Relaxed structures: Fe3Ca on amorphous HfO2

The learned potential PET-MAD made the oxide and the electrode by melting and quenching. DFT then relaxed the atoms toward forces of 0.1 eV/Å.

A periodic stack of oxide and electrode (Ca15Fe46Hf42O84), relaxed in r2SCAN:
187
Lattice="10.5 0 0 0 10.5 0 0 0 24.6417" pbc="T T T"
O 9.408 0.279 0.111
O 3.122 4 0.108
Hf 6.418 2.988 0.445
O 1.402 6.148 0.437
Hf 5.687 7.168 0.452
Hf 5.177 10.473 0.451
O 1.175 8.736 0.691
O 4.05 8.76 0.795
O 3.899 6.324 0.865
O 6.67 8.983 0.883
O 4.547 1.879 1.079
O 9.137 8.382 1.134
O 9.613 5.548 1.3
O 1.881 0.918 1.391
Hf 9.882 3.582 1.493
O 7.151 6.407 1.663
Hf 10.474 10.101 1.706
Hf 0.244 7.207 1.949
O 5.27 4.17 2.004
Hf 3.267 4.802 2.064
O 10.12 1.717 2.363
O 7.049 2.369 2.377
O 1.225 3.772 2.473
O 5.308 10.442 2.504
Hf 7.596 8.428 2.704
O 8.537 10.239 2.8
Hf 7.041 4.641 2.923
O 2.218 7.955 2.971
O 5.518 7.814 3.084
Hf 3.914 9.052 3.116
Hf 1.696 1.784 3.272
Hf 5.144 1.89 3.308
O 3.388 3.074 3.324
Hf 8.473 1.54 3.639
O 8.974 3.761 3.578
O 0.82 5.999 3.591
O 9.228 7.594 3.606
O 0.763 10.395 3.738
O 3.757 5.721 3.852
O 3.38 0.49 4.013
O 7.216 6.048 4.406
O 5.904 3.686 4.481
O 6.692 1.061 4.593
Hf 0.276 4.419 4.706
Hf 2.197 6.955 4.784
O 7.118 8.751 4.865
O 0.931 2.547 4.951
O 3.859 8.249 5.065
Hf 3.987 4.014 5.195
Hf 5.641 7.113 5.162
O 9.13 0.841 5.433
Hf 8.825 7.332 5.564
O 0.635 8.01 5.614
Hf 0.313 10.038 5.615
O 2.01 5.066 5.732
Hf 3.763 1.029 6.02
O 9.545 5.438 5.989
Hf 7.344 10.421 6.096
O 4.942 5.509 6.304
Ca 7.186 4.617 6.361
O 1.94 0.123 6.578
O 9.071 9.143 6.622
O 7.082 7.027 6.716
O 5.377 0.192 6.8
O 3.917 2.807 6.927
Ca 3.863 4.65 8.347
Ca 5.706 1.717 8.636
Ca 0.631 6.057 8.566
Ca 2.84 9.665 8.57
Ca 6.28 7.028 8.849
Ca 9.384 9.375 8.91
Ca 9.201 2.913 8.966
Fe 1.961 2.534 10.093
Fe 3.122 7.085 10.149
Fe 6.665 4.261 10.369
Fe 8.144 0.758 10.614
Fe 1.109 8.474 10.616
Fe 5.89 9.903 10.582
Fe 8.827 5.743 10.688
Fe 2.416 4.853 11.008
Fe 7.739 8.069 10.954
Fe 3.947 1.006 11.113
Fe 4.312 3.32 11.057
Fe 1.632 0.283 11.197
Fe 4.839 5.651 11.251
Fe 10.299 1.772 11.388
Fe 0.138 4.104 11.357
Fe 3.453 9.184 11.477
Fe 6.304 1.8 11.567
Fe 0.575 6.424 11.594
Fe 9.893 9.915 11.794
Fe 5.385 7.911 11.903
Fe 8.327 3.35 11.98
Fe 7.201 6.082 12.379
Fe 7.538 9.867 12.41
Fe 2.112 2.599 12.494
Fe 2.863 6.85 12.514
Fe 9.312 7.69 12.609
Fe 6.029 4.017 12.775
Fe 1.383 8.955 13.011
Fe 5.309 10.317 13.104
Fe 8.791 1.2 13.266
Fe 4.47 2.178 13.29
Fe 3.715 4.522 13.29
Fe 9.417 5.289 13.283
Fe 2.982 0.289 13.38
Fe 1.383 4.945 13.465
Fe 0.639 0.757 13.622
Fe 10.345 3.052 13.684
Fe 5.138 6.373 13.811
Fe 6.865 8.098 13.861
Fe 6.698 1.936 13.972
Fe 3.898 8.506 13.954
Fe 0.511 7.139 14.237
Fe 9.465 9.421 14.348
Fe 7.189 10.292 14.837
Fe 2.907 6.445 14.94
Fe 8.602 6.916 14.919
Ca 2.682 2.658 15.492
Ca 6.65 4.529 15.557
Ca 1.994 9.715 15.99
Ca 9.058 1.742 16.19
Ca 0.254 5.21 16.24
Ca 5.53 8.364 16.513
Ca 9.252 8.792 17.272
O 2.55 0.985 17.614
O 6.892 4.362 17.851
O 10.03 6.711 17.986
O 7.232 7.909 18.098
Hf 8.001 6.053 18.285
O 5.196 9.915 18.35
Hf 1.029 2.109 18.427
O 9.602 1.813 18.58
O 1.444 4.062 18.673
Hf 3.925 0.728 19.13
O 4.402 2.865 19.2
O 8.729 9.776 19.426
Hf 0.722 5.9 19.479
Hf 6.639 9.159 19.614
Hf 6.089 3.959 19.654
O 9.258 5.233 19.746
O 6.661 5.877 19.881
O 2.782 5.991 19.866
O 2.844 9.571 20.03
O 2.146 1.879 20.158
Hf 8.745 1.18 20.345
O 6.711 0.56 20.382
Hf 2.853 3.879 20.447
O 7.606 3.013 20.501
O 0.853 7.619 20.526
O 5.133 8.012 20.594
Hf 3.112 7.727 20.935
O 0.227 0.057 20.994
O 7.813 8.12 21.047
O 4.698 4.652 21.148
Hf 9.835 8.807 21.055
O 4.276 0.869 21.167
O 0.841 4.716 21.223
Hf 9.127 4.344 21.48
O 9.857 2.497 21.577
Hf 2.372 0.244 21.775
Hf 6.5 6.836 21.782
Hf 5.984 0.959 22.332
O 7.485 5.139 22.3
O 8.284 0.588 22.386
O 2.735 3.471 22.449
O 2.571 8.849 22.58
O 2.605 6.25 22.739
O 9.654 8.645 22.946
O 5.51 2.876 23.133
O 4.937 6.814 23.11
O 6.071 9.612 23.087
O 1.278 1.073 23.249
Hf 4.449 4.678 23.171
O 9.842 5.299 23.189
Hf 9.829 1.682 23.428
Hf 1.291 4.853 23.38
O 3.819 0.621 23.587
O 7.396 7.291 23.736
Hf 8.103 9.362 23.96
O 8.552 3.177 24.337
O 6.758 1.041 24.442
O 6.085 4.989 24.403
Hf 2.584 7.699 24.387
Hf 2.652 1.985 24.531
O 0.619 3.129 24.478
Hf 8.146 5.467 24.463

A periodic stack of oxide and electrode (Ca15Fe46Hf42O84), relaxed in r2SCAN:
187
Lattice="10.5 0 0 0 10.5 0 0 0 24.5087" pbc="T T T"
Hf 4.421 5.253 0.082
Hf 1.084 0.419 0.303
O 3.333 7.066 0.366
O 1.008 8.852 0.405
O 7.475 8.688 0.486
O 6.358 5.599 0.642
Hf 7.396 3.651 0.652
O 9.578 0.01 0.934
Hf 4.218 1.981 0.879
Hf 1.175 7.036 1.074
O 9.531 7.269 1.061
O 2.999 10.46 1.248
O 5.643 0.277 1.312
O 3.647 3.929 1.486
Hf 7.566 6.925 1.59
Hf 4.411 8.884 1.593
O 0.743 3.719 1.652
O 7.929 2.108 1.912
O 8.032 4.85 2.274
O 0.975 1.008 2.374
O 5.846 7.768 2.446
O 2.735 8.066 2.622
Hf 9.424 1.009 2.767
Hf 6.256 1.354 2.942
O 4.111 1.836 2.928
O 0.812 6.305 2.949
Hf 2.164 10.118 3.256
O 7.807 10.435 3.365
Hf 4.246 3.843 3.482
Hf 0.537 4.24 3.528
O 0.484 9.05 3.542
O 4.344 9.795 3.528
O 8.01 7.128 3.61
O 4.629 5.852 3.689
O 9.431 2.934 3.908
O 6.213 3.271 4.04
O 2.44 4.704 3.975
Hf 2.726 6.725 4.171
Hf 7.929 4.552 4.279
Hf 9.985 7.46 4.29
Hf 5.96 7.223 4.491
O 9.758 0.623 4.847
O 9.739 5.395 4.802
O 6.14 0.813 5.046
O 2.47 0.051 5.238
O 4.032 7.775 5.372
Hf 7.988 10.121 5.429
O 0.932 3.336 5.546
O 4.016 3.288 5.498
O 6.747 5.715 5.49
O 1.242 7.135 5.497
Hf 4.537 9.947 5.588
O 9.222 8.56 5.749
O 6.357 8.847 5.66
O 7.878 3.354 5.993
Hf 9.646 2.247 6.079
Hf 5.811 2.524 6.098
Hf 2.415 2.021 6.152
Ca 0.658 9.515 6.57
O 4.321 1.133 6.789
O 8.219 0.875 6.958
Ca 0.663 5.388 6.964
O 0.727 1.266 7.065
Ca 7.332 4.944 7.667
O 6.043 3.011 7.986
Ca 3.521 7.654 8.035
Ca 4.229 2.049 8.985
Ca 0.587 1.428 9.338
Ca 7.595 1.828 9.308
Ca 6.906 8.507 9.256
Fe 9.761 4.473 9.438
Fe 9.578 7.075 9.54
Fe 1.083 8.704 9.57
Fe 1.346 6.224 9.94
Fe 3.166 9.904 10.196
Fe 7.721 5.601 10.554
Fe 9.378 9.428 10.595
Ca 4.198 5.264 10.691
Fe 1.24 3.939 10.958
Fe 2.694 7.879 11.314
Fe 5.101 0.347 11.43
Fe 2.798 1.51 11.421
Fe 5.027 8.406 11.372
Fe 9.067 3.327 11.529
Fe 9.974 5.62 11.517
Fe 0.329 7.809 11.664
Fe 1.114 10.167 11.808
Fe 8.375 7.476 11.87
Fe 9.23 0.798 12.14
Fe 6.576 4.12 12.072
Fe 7.301 9.701 12.128
Fe 7.008 1.709 12.429
Fe 0.634 2.152 12.413
Fe 4.683 2.683 12.386
Fe 1.807 5.975 12.518
Fe 6.169 6.608 12.581
Fe 3.385 9.661 12.856
Fe 2.503 3.624 13.063
Fe 9.55 9.153 13.237
Fe 8.238 5.24 13.338
Fe 0.082 4.358 13.389
Fe 4.537 4.848 13.623
Fe 2.57 1.295 13.746
Fe 3.764 7.204 13.681
Fe 5.647 8.839 13.668
Fe 5.08 0.826 13.823
Fe 10.149 6.772 13.835
Fe 1.462 8.431 13.776
Fe 9.056 2.555 13.919
Fe 0.267 0.496 14.217
Fe 6.627 3.277 14.276
Fe 7.817 7.668 14.282
Fe 1.845 5.248 14.845
Fe 0.978 2.812 14.927
Fe 6.335 5.779 14.915
Ca 7.674 0.253 15.108
Fe 4 5.751 15.795
Fe 2.241 7.362 15.883
Ca 3.99 2.87 15.993
Ca 2.891 10.187 15.986
Ca 9.101 4.889 16.175
Ca 5.628 8.139 16.6
Ca 9.896 1.624 17.418
O 3.644 4.573 17.545
Hf 1.731 5.332 17.513
O 1.056 10.419 17.665
O 3.868 1.371 17.776
O 10.293 6.126 17.783
Hf 0.815 8.446 18.099
O 9.171 8.64 18.137
O 7.793 0.891 18.345
Hf 5.308 5.207 18.404
O 1.2 2.49 18.512
O 6.11 3.236 18.545
O 9.327 3.568 18.603
O 5.012 7.232 18.558
Hf 5.672 1.216 18.84
O 5.998 9.686 18.926
Hf 2.284 0.887 18.965
O 7.219 5.489 19.33
Hf 9.047 6.606 19.274
Hf 8.151 9.668 19.446
Hf 4.257 8.768 19.52
O 1.828 4.836 19.747
O 2.144 9.194 19.683
Hf 7.748 3.46 19.834
O 0.183 7.615 19.955
Hf 0.381 3.437 20.14
O 4.055 0.486 20.219
O 4.599 5.375 20.301
O 7.667 7.838 20.255
O 6.608 1.702 20.63
O 9.441 5.169 20.68
O 9.691 10.169 20.671
O 1.571 1.604 20.871
O 9.21 2.482 21.03
Hf 6.389 6.396 21.277
O 5.051 8.173 21.298
Hf 0.806 8.839 21.446
O 6.813 4.258 21.544
Hf 2.94 5.045 21.465
O 3.996 2.975 21.625
O 2.32 6.997 21.792
Hf 3.144 1.152 22.043
O 0.824 4.162 22.101
Hf 5.893 2.669 22.285
O 2.652 9.628 22.387
Hf 9.247 1.11 22.465
Hf 9.591 5.653 22.691
O 7.772 6.497 22.664
O 10.178 7.665 22.675
O 4.8 6.099 22.75
O 8.097 9.906 22.843
Hf 3.763 7.941 22.855
O 0.184 10.192 23.01
O 4.936 0.939 23.205
O 7.469 1.796 23.513
O 2.906 4.5 23.506
O 10.451 1.997 23.866
O 2.465 1.872 23.988
O 8.92 4.279 24.01
Hf 6.516 10.301 24.006
O 5.014 8.926 24.13
O 5.469 3.442 24.157
Hf 1.093 3.692 24.153
O 0.688 5.729 24.205
Hf 9.375 8.847 24.2

A periodic stack of oxide and electrode (Ca15Fe46Hf42O84), relaxed in r2SCAN:
187
Lattice="10.5 0 0 0 10.5 0 0 0 23.3147" pbc="T T T"
Hf 3.339 9.168 0.106
Hf 8.376 9.47 0.143
Hf 5.479 6.675 0.282
O 9.889 8.109 0.516
O 4.724 2.919 0.712
O 4.707 0.082 0.787
O 2.107 0.334 0.754
O 7.162 0.666 0.833
O 6.856 8.378 0.98
O 6.942 5.401 1.225
O 1.537 5.456 1.156
O 1.793 8.266 1.254
O 2.045 2.893 1.362
O 9.47 4.898 1.534
O 10.13 2.163 1.6
O 4.44 8.067 1.612
O 4.254 5.298 1.658
O 8.959 9.925 2.09
Hf 2.901 6.777 2.222
Hf 5.837 9.673 2.247
Hf 8.406 1.413 2.389
O 7.276 3.134 2.428
Hf 5.325 3.708 2.443
Hf 0.624 3.9 2.436
Hf 0.026 8.681 2.494
Hf 2.576 1.185 2.707
Hf 8.036 5.126 3.009
O 1.064 10.315 3.103
O 3.951 10.181 3.234
O 1.143 7.197 3.325
O 6.65 0.706 3.352
O 3.961 2.752 3.521
O 8.648 6.89 3.609
O 1.894 4.886 3.791
O 6.07 5.151 3.802
O 9.447 3.937 3.977
O 3.783 7.133 4.101
O 6.103 8.892 4.21
O 9.034 1.056 4.314
O 10.009 8.896 4.553
O 2.375 1.082 4.936
Hf 2.498 3.277 5.002
Hf 4.274 9.264 5.029
Hf 1.867 6.653 5.081
Hf 7.296 0.133 5.175
Hf 0.842 10.307 5.15
Hf 5.225 6.021 5.449
Hf 9.643 2.685 5.545
Hf 8.874 7.446 5.501
O 2.186 8.765 5.645
O 5.348 0.239 6.005
O 3.172 5.362 5.996
O 0.106 6.522 6.024
O 7.102 6.579 6.123
O 0.866 3.427 6.246
O 7.479 1.851 6.291
O 8.145 9.204 6.376
O 5.597 4.313 6.519
O 4.684 7.806 6.464
O 10.371 0.872 6.627
O 3.514 2.658 6.669
Hf 5.426 2.206 6.894
Ca 1.722 1.784 7.802
Ca 7.341 5.009 7.807
Ca 6.479 8.372 7.753
Ca 0.227 5.168 7.877
Ca 2.947 8.168 7.977
Ca 3.725 4.534 8.109
Ca 9.757 9.63 8.229
Ca 8.468 1.959 8.427
Fe 4.239 0.355 9.072
Fe 5.286 2.459 9.505
Fe 8.881 6.95 9.681
Fe 0.619 7.785 9.934
Fe 1.949 10.149 9.865
Fe 6.527 0.469 9.985
Fe 5.064 8.931 10.161
Fe 5.993 4.664 10.287
Fe 2.163 5.972 10.287
Fe 4.421 6.538 10.264
Fe 1.498 3.653 10.396
Fe 3.003 1.83 10.536
Fe 6.699 7.115 10.607
Fe 8.063 9.078 10.593
Fe 0.603 1.373 10.745
Fe 9.574 3.316 10.722
Fe 7.253 2.767 10.9
Fe 10.423 5.521 10.887
Fe 2.762 8.282 11.024
Fe 8.722 0.891 11.225
Fe 3.844 4.21 11.189
Fe 10.47 9.552 11.438
Fe 8.017 5.203 11.511
Fe 3.831 10.364 11.718
Fe 5.135 1.813 11.884
Fe 9.221 7.401 12.118
Fe 6.347 9.896 12.101
Fe 5.588 5.78 12.415
Fe 1.025 7.163 12.35
Fe 4.821 8.154 12.422
Fe 3.295 6.447 12.539
Fe 1.754 4.758 12.596
Fe 0.538 2.825 12.724
Fe 1.736 0.405 12.787
Fe 2.989 2.449 12.873
Fe 8.673 3.201 12.997
Fe 6.191 3.572 12.961
Fe 7.08 7.599 12.989
Fe 7.288 1.316 13.085
Fe 9.945 5.249 13.25
Fe 8.453 9.55 13.197
Fe 9.931 0.85 13.328
Fe 2.636 8.745 13.431
Fe 3.898 4.482 13.722
Fe 0.316 9.108 13.747
Fe 7.533 5.256 13.934
Ca 4.865 0.034 14.555
Ca 1.599 6.545 15.08
Ca 5.115 6.931 15.088
Ca 8.681 7.435 15.557
Ca 8.649 1.987 15.69
Ca 1.361 3.319 15.681
Ca 5.522 3.382 15.727
Hf 1.226 9.751 16.123
O 0.291 7.865 16.479
O 5.234 1.138 16.616
O 1.471 1.295 16.69
O 3.293 9.78 16.802
O 3.448 3.304 16.963
O 7.847 0.64 17.217
O 1.736 5.609 17.228
O 10.039 2.861 17.342
O 7.214 3.266 17.265
O 7.111 8.189 17.254
Hf 3.368 1.32 17.428
O 8.643 5.805 17.435
O 4.678 7.058 17.486
O 10.275 10.182 17.579
Hf 3.662 5.172 17.668
Hf 5.107 8.98 17.655
Hf 6.68 6.292 18.125
Hf 0.299 6.774 18.189
Hf 6.431 1.604 18.284
Hf 8.467 9.615 18.354
Hf 8.737 3.974 18.461
Hf 0.292 1.429 18.622
O 2.184 0.492 19.027
O 6.436 10.102 18.985
O 4.484 1.648 19.067
O 5.112 4.93 19.118
O 1.502 7.937 19.176
O 9.257 7.862 19.214
O 10.337 5.222 19.434
O 1.777 2.969 19.52
O 4.162 8.986 19.534
O 9.149 0.418 19.749
O 7.603 5.237 19.733
O 7.215 2.72 19.8
O 6.479 7.542 19.779
O 9.754 2.775 19.902
Hf 2.327 9.32 20.235
Hf 3.076 1.781 20.655
Hf 8.326 6.934 20.77
Hf 0.683 4.082 20.869
Hf 5.96 4.328 20.913
Hf 5.822 9.245 20.855
Hf 8.529 1.748 21.269
O 1.455 0.617 21.36
O 4.758 2.728 21.393
O 6.821 0.5 21.54
O 4.074 0.1 21.616
O 7.799 8.618 21.667
O 1.822 5.441 21.843
O 1.97 8.411 21.988
O 2.126 2.939 22.139
O 7.054 5.876 22.088
O 9.693 6.005 22.077
O 9.909 3.259 22.326
O 4.694 5.205 22.292
O 4.922 8.191 22.315
O 7.248 3.14 22.389
O 9.52 0.581 22.662
Hf 5.566 1.452 22.888
Hf 1.013 6.944 23.02
Hf 0.839 1.571 23.182
Hf 8.418 4.698 23.16
Hf 3.084 4.468 23.307
